Relaxed surfaces of ThIr (Cmcm)

Miller indices refer to the conventional cell with roughly a = 3.9 Å, b = 11.2 Å, c = 4.3 Å. A slab's termination, or an adsorbate's site, needn't be the most stable one. Unless it was free, the lattice is the bulk crystal's, which may come from another functional.

A (111) slab (8 Ir and 8 Th atoms), relaxed in RPBE:
16
Lattice="5.7876 0 0 1.3488 5.9322 0 0 0 24.8713" pbc="T T F"
Ir 0.613 1.534 7.999
Th 3.509 1.964 8.036
Th 6.422 4.427 8.553
Ir 3.555 4.834 8.626
Ir 3.683 0.857 10.614
Th 0.782 1.291 10.737
Th 3.69 3.846 11.308
Ir 6.578 4.313 11.414
Ir 0.95 0.214 13.458
Th 3.839 0.681 13.563
Th 0.959 3.236 14.134
Ir 3.845 3.671 14.258
Ir 5.323 5.625 16.245
Th 1.107 0.1 16.318
Th 4.019 2.563 16.835
Ir 1.128 2.993 16.872

A (111) slab with S added as an adsorbate (16 Ir, 1 S and 16 Th atoms), relaxed in RPBE with the first 16 atoms held:
33
Lattice="-4.4387 5.9322 0 -7.1364 -5.9322 0 0 0 24.8713" pbc="T T F"
Ir -6.524 -4.398 6.749
Ir -5.175 1.534 6.749
Th -8.066 1.964 6.786
Th -2.278 1.964 6.786
Th -6.502 -1.505 7.303
Th -5.153 4.427 7.303
Ir -9.369 -1.098 7.376
Ir -3.582 -1.098 7.376
Ir -7.892 0.857 9.364
Ir -2.104 0.857 9.364
Th -6.354 -4.641 9.487
Th -5.005 1.291 9.487
Th -9.234 -2.086 10.058
Th -3.447 -2.086 10.058
Ir -6.346 -1.619 10.164
Ir -4.997 4.313 10.164
Ir -10.627 0.199 12.223
Ir -4.82 0.214 12.177
Th -7.735 0.673 12.293
Th -1.934 0.675 12.292
Th -6.165 -2.722 12.906
Th -4.817 3.222 12.877
Ir -9.09 -2.285 12.989
Ir -3.293 -2.29 13.036
Ir -7.495 -0.368 14.89
Ir -1.748 -0.365 14.947
Th -4.601 0.053 15.017
Th -10.384 0.011 15.141
Th -8.873 -3.439 15.611
Ir -4.559 2.944 15.616
Ir -6.243 -2.66 15.725
Th -7.469 2.502 15.654
S -5.207 -4.185 17.252

A (111) slab (16 Ir and 16 Th atoms), relaxed in RPBE with the first 16 atoms held:
32
Lattice="-4.4387 5.9322 0 -7.1364 -5.9322 0 0 0 24.8713" pbc="T T F"
Ir -6.524 -4.398 6.749
Ir -5.175 1.534 6.749
Th -8.066 1.964 6.786
Th -2.278 1.964 6.786
Th -6.502 -1.505 7.303
Th -5.153 4.427 7.303
Ir -9.369 -1.098 7.376
Ir -3.582 -1.098 7.376
Ir -7.892 0.857 9.364
Ir -2.104 0.857 9.364
Th -6.354 -4.641 9.487
Th -5.005 1.291 9.487
Th -9.234 -2.086 10.058
Th -3.447 -2.086 10.058
Ir -6.346 -1.619 10.164
Ir -4.997 4.313 10.164
Ir -10.639 0.217 12.21
Ir -4.848 0.214 12.21
Th -7.748 0.684 12.313
Th -1.962 0.685 12.313
Th -6.191 -2.691 12.886
Th -4.839 3.239 12.888
Ir -9.092 -2.254 13.01
Ir -3.304 -2.258 13.011
Ir -7.604 -0.299 14.99
Ir -1.82 -0.298 14.991
Th -10.48 0.109 15.071
Th -4.689 0.111 15.073
Th -8.917 -3.361 15.59
Ir -6.023 -2.933 15.623
Th -7.57 2.573 15.586
Ir -4.669 3 15.624
